Relaxed structures: R-3m RbNdS2(10-14) on I4/mmm La2O2Te(103)

2 cells of RbNdS2(10-14) on 2 of La2O2Te(103), with [1-210] along [010]; the film is strained by −0.6% and −2.0% in the plane and +0.9% along its normal. The learned potential PET-MAD placed the film on the substrate, for up to three pairs of terminations. DFT then relaxed up to 6 Å on each side of the interface, with the rest of the substrate held and the rest of the film rigid, and the same atoms of each slab alone.

The interface (28 La, 12 Nd, 28 O, 12 Rb, 24 S and 14 Te atoms), relaxed in r2SCAN+rVV10:
118
Lattice="4.113 0 0 0 17.9745 0 0 0 51.2" pbc="T T F"
O 2.058 4.047 6.833
O 0.001 13.034 6.833
La 2.054 1.771 7.503
La 4.107 4.905 7.533
Te 2.05 7.929 7.5
La 4.11 10.758 7.503
La 2.051 13.893 7.533
Te 4.106 16.917 7.5
O 4.112 2.67 8.248
O 2.056 11.657 8.248
O 2.057 1.33 9.762
O 0.001 10.317 9.762
Te 2.057 5.098 10.443
La 4.111 7.998 10.368
Te 0 14.085 10.443
La 2.054 16.985 10.368
La 4.112 2.172 10.599
La 2.055 11.16 10.599
O 2.056 8.901 11.225
O 0 17.889 11.225
O 0 7.506 12.704
O 2.057 16.493 12.704
La 0 5.225 13.379
La 2.057 14.212 13.379
Te 2.057 2.307 13.451
La 2.057 8.375 13.524
Te 0 11.294 13.451
La 0 17.363 13.524
O 2.057 6.094 14.199
O 0 15.082 14.199
O 0 4.683 15.695
O 2.057 13.67 15.695
La 0 2.402 16.369
Te 0 8.47 16.442
La 2.057 11.389 16.369
Te 2.057 17.458 16.442
La 2.057 5.552 16.515
La 0 14.539 16.515
O 2.057 3.271 17.19
O 0 12.258 17.19
O 0 1.859 18.685
O 2.057 10.846 18.685
Te 0 5.647 19.433
La 2.057 8.565 19.36
Te 2.057 14.634 19.433
La 0 17.553 19.36
La 2.057 2.728 19.506
La 0 11.716 19.506
O 2.057 0.447 20.181
O 0 9.435 20.181
O 2.133 7.999 21.659
O 4.038 16.986 21.659
La 2.223 5.729 22.357
La 3.95 14.716 22.357
Te 0.144 2.851 22.496
La 0.081 8.893 22.504
Te 1.917 11.838 22.495
La 1.978 17.879 22.504
O 0.164 6.588 23.175
O 1.895 15.574 23.175
O 2.342 5.168 24.718
O 3.833 14.155 24.717
Te 2.182 8.957 25.288
Te 3.99 17.943 25.288
La 2.478 2.957 25.48
La 0.258 6.151 25.474
La 3.7 11.944 25.48
La 1.803 15.138 25.474
O 0.443 3.807 26.322
O 1.622 12.793 26.322
S 2.813 6.057 28.189
S 3.37 15.043 28.187
Nd 0.731 4.157 28.639
Rb 1.031 8.69 28.557
Nd 1.338 13.144 28.639
Rb 1.038 17.678 28.554
S 2.822 2.242 28.76
S 3.36 11.229 28.759
S 0.929 4.14 31.5
S 1.144 13.127 31.5
Rb 3.058 6.691 31.615
Rb 3.129 15.678 31.614
Nd 3 2.199 31.659
Nd 3.187 11.186 31.66
S 0.974 0.245 31.874
S 1.1 9.233 31.875
S 3.095 2.256 34.501
S 3.095 11.244 34.501
Nd 1.036 0.246 34.737
Rb 1.037 4.737 34.738
Nd 1.036 9.233 34.737
Rb 1.037 13.724 34.738
S 3.091 7.218 34.977
S 3.091 16.206 34.977
S 1.039 0.322 37.596
S 1.039 9.309 37.596
Rb 3.093 2.803 37.834
Nd 3.093 7.299 37.832
Rb 3.093 11.79 37.834
Nd 3.093 16.286 37.832
S 1.034 5.284 38.073
S 1.034 14.271 38.073
S 3.094 7.249 40.773
S 3.094 16.236 40.773
Rb 1.038 0.757 40.971
Nd 1.036 5.292 40.997
Rb 1.038 9.745 40.971
Nd 1.036 14.279 40.997
S 3.089 3.279 41.14
S 3.089 12.267 41.14
Nd 3.091 3.114 43.949
S 1.037 5.133 43.893
Nd 3.091 12.101 43.949
S 1.037 14.12 43.893
S 1.035 1.27 44.263
Rb 3.096 7.691 44.26
S 1.035 10.258 44.263
Rb 3.096 16.678 44.26

The strained slab of R-3m RbNdS2(10-14) alone (12 Nd, 12 Rb and 24 S atoms), relaxed in r2SCAN+rVV10:
48
Lattice="4.113 0 0 0 17.9745 0 0 0 30.24" pbc="T T F"
S 3.101 6.011 7.228
Rb 1.045 8.619 7.174
S 3.101 14.998 7.228
Rb 1.045 17.607 7.174
S 3.101 2.205 7.61
Nd 1.044 4.192 7.612
S 3.101 11.192 7.61
Nd 1.044 13.18 7.612
S 1.044 4.052 10.343
S 1.044 13.039 10.343
Nd 3.101 2.064 10.465
Rb 3.101 6.619 10.49
Nd 3.101 11.051 10.465
Rb 3.101 15.606 10.49
S 1.044 0.142 10.691
S 1.044 9.129 10.691
S 3.102 2.133 13.338
S 3.102 11.121 13.338
Nd 1.044 0.123 13.574
Rb 1.044 4.614 13.575
Nd 1.044 9.11 13.574
Rb 1.044 13.601 13.575
S 3.098 7.095 13.814
S 3.098 16.082 13.814
S 1.046 0.199 16.433
S 1.046 9.186 16.433
Rb 3.1 2.68 16.671
Nd 3.1 7.176 16.669
Rb 3.1 11.667 16.671
Nd 3.1 16.163 16.669
S 1.042 5.161 16.91
S 1.042 14.148 16.91
S 3.101 7.126 19.61
S 3.101 16.113 19.61
Rb 1.045 0.634 19.808
Nd 1.043 5.169 19.834
Rb 1.045 9.622 19.808
Nd 1.043 14.156 19.834
S 3.096 3.156 19.977
S 3.096 12.143 19.977
S 1.044 5.01 22.73
S 1.044 13.997 22.73
Nd 3.098 2.991 22.786
Nd 3.098 11.978 22.786
S 1.042 1.147 23.1
Rb 3.103 7.568 23.097
S 1.042 10.134 23.1
Rb 3.103 16.555 23.097
